Relaxed point defects in N2AlTa (P63/mmc)

Each is one defect in a periodic cell, named by the atoms that it adds and removes. Nearby atoms may have rearranged, and its site needn't be the most stable one. Unless it was free, the lattice is the bulk crystal's, which may come from another functional.

One interstitial H atom (Al12HN24Ta12), relaxed in r2SCAN with the lattice free:
49
Lattice="-4.3736 -2.5251 0 4.3736 -2.5251 0 0 0 20.7061" pbc="T T T"
N 0.002 -5.044 0.007
N -1.456 -2.519 0.007
N 1.46 -2.519 0.007
Al -1.455 -4.202 1.2
Al 1.46 -4.202 1.2
Al 0.002 -1.678 1.2
N -2.913 -3.361 2.293
N 0.002 -3.361 2.294
N 2.918 -3.361 2.293
Ta 0.002 -5.044 3.75
Ta -1.456 -2.519 3.75
Ta 1.46 -2.519 3.75
N -2.913 -3.361 5.187
N 0.002 -3.361 5.187
N 2.918 -3.361 5.187
Ta 0.002 -5.044 6.629
Ta -1.456 -2.519 6.629
Ta 1.46 -2.519 6.629
N -2.913 -3.361 8.075
N 0.002 -3.361 8.076
N 2.918 -3.361 8.075
Al -1.456 -4.202 9.188
Al 1.46 -4.202 9.188
Al 0.002 -1.677 9.188
N 0.002 -5.044 10.361
N -1.456 -2.519 10.361
N 1.46 -2.519 10.361
Al -2.913 -3.361 11.515
Al 0.002 -3.361 11.513
Al 2.918 -3.361 11.515
N -1.455 -4.202 12.647
N 1.46 -4.202 12.647
N 0.002 -1.678 12.647
Ta 0.002 -5.043 14.083
Ta -1.454 -2.52 14.083
Ta 1.459 -2.52 14.083
N -2.898 -1.686 15.515
N 0.002 -1.66 15.515
N 2.903 -1.686 15.515
H 0.002 -3.361 16.862
Ta -1.512 -2.486 16.977
Ta 1.517 -2.486 16.977
Ta 0.002 -0.059 16.977
N -1.452 -4.2 18.43
N 1.457 -4.2 18.43
N 0.002 -1.681 18.43
Al -2.913 -3.361 19.581
Al 0.002 -3.361 19.574
Al 2.918 -3.361 19.581
